Crystal record: Y2CuPtGa4Al8 (I4/mmm)

This crystal was modelled from YPdGa2Al4 (P4/mmm; itself a constructed crystal) by replacing 50% of the Pd by Pt in an ordered pattern, then replacing Pd by Cu.

VASP relaxed the cell in r2SCAN, with PBE PAW potentials (Al, Cu, Ga_d, Y_sv, Pt), a 500 eV cutoff, Gaussian smearing of 0.1 eV. A copy was also relaxed with PBEsol (VASP) and the machine-learned potential SevenNet-l3i5.

Computing times, on virtual CPUs of a shared Intel Xeon server
Method | k-points | One run
r2SCAN (VASP) | 6×6×6 | not given
r2SCAN (GPAW) | 6×6×6 | 7.9 min on 8 CPUs
PBEsol (VASP) | 6×6×6 | not given
SevenNet-l3i5 | n/a | under 1 s on 1 CPU
One run is the wall time to compute the 16-atom cell from scratch, at fixed geometry with those k-points, plus any analysis of its bands, orbitals and charges, which differs between methods.

In a related crystal, the density of states within 0.4 eV of E_F still moved on a denser k-mesh. The density of states is a broadened average over interpolated bands, and can be 20% or more from the value at the Fermi level itself.

data_Y2CuPtGa4Al8
_symmetry_space_group_name_H-M 'I4/mmm'
_symmetry_Int_Tables_number 139
_cell_length_a 5.886
_cell_length_b 5.886
_cell_length_c 16.464
_cell_angle_alpha 90
_cell_angle_beta 90
_cell_angle_gamma 90
loop_
_atom_site_label
_atom_site_fract_x
_atom_site_fract_y
_atom_site_fract_z
Al1 0.2534 0.2534 0.0849
Ga1 0 0.5 0.1771
Y1 0 0 0.2494
Pt1 0 0 0
Cu1 0 0 0.5

Method | Formation energy (eV/atom) | Volume per atom (Å³) | Bulk modulus (GPa) | Density of states within 0.4 eV of E_F (states/eV per atom)
r2SCAN | −0.552 | 17.83 | n/a | 0.19
PBEsol | −0.495 | 17.68 | n/a | 0.23
SevenNet-l3i5 | −0.509 | 18.27 | 94 | n/a

It has no band gap in r2SCAN.

At 0 K, SevenNet-l3i5 finds it unstable, with imaginary vibration in a supercell of 64 atoms (down to 33i cm⁻¹).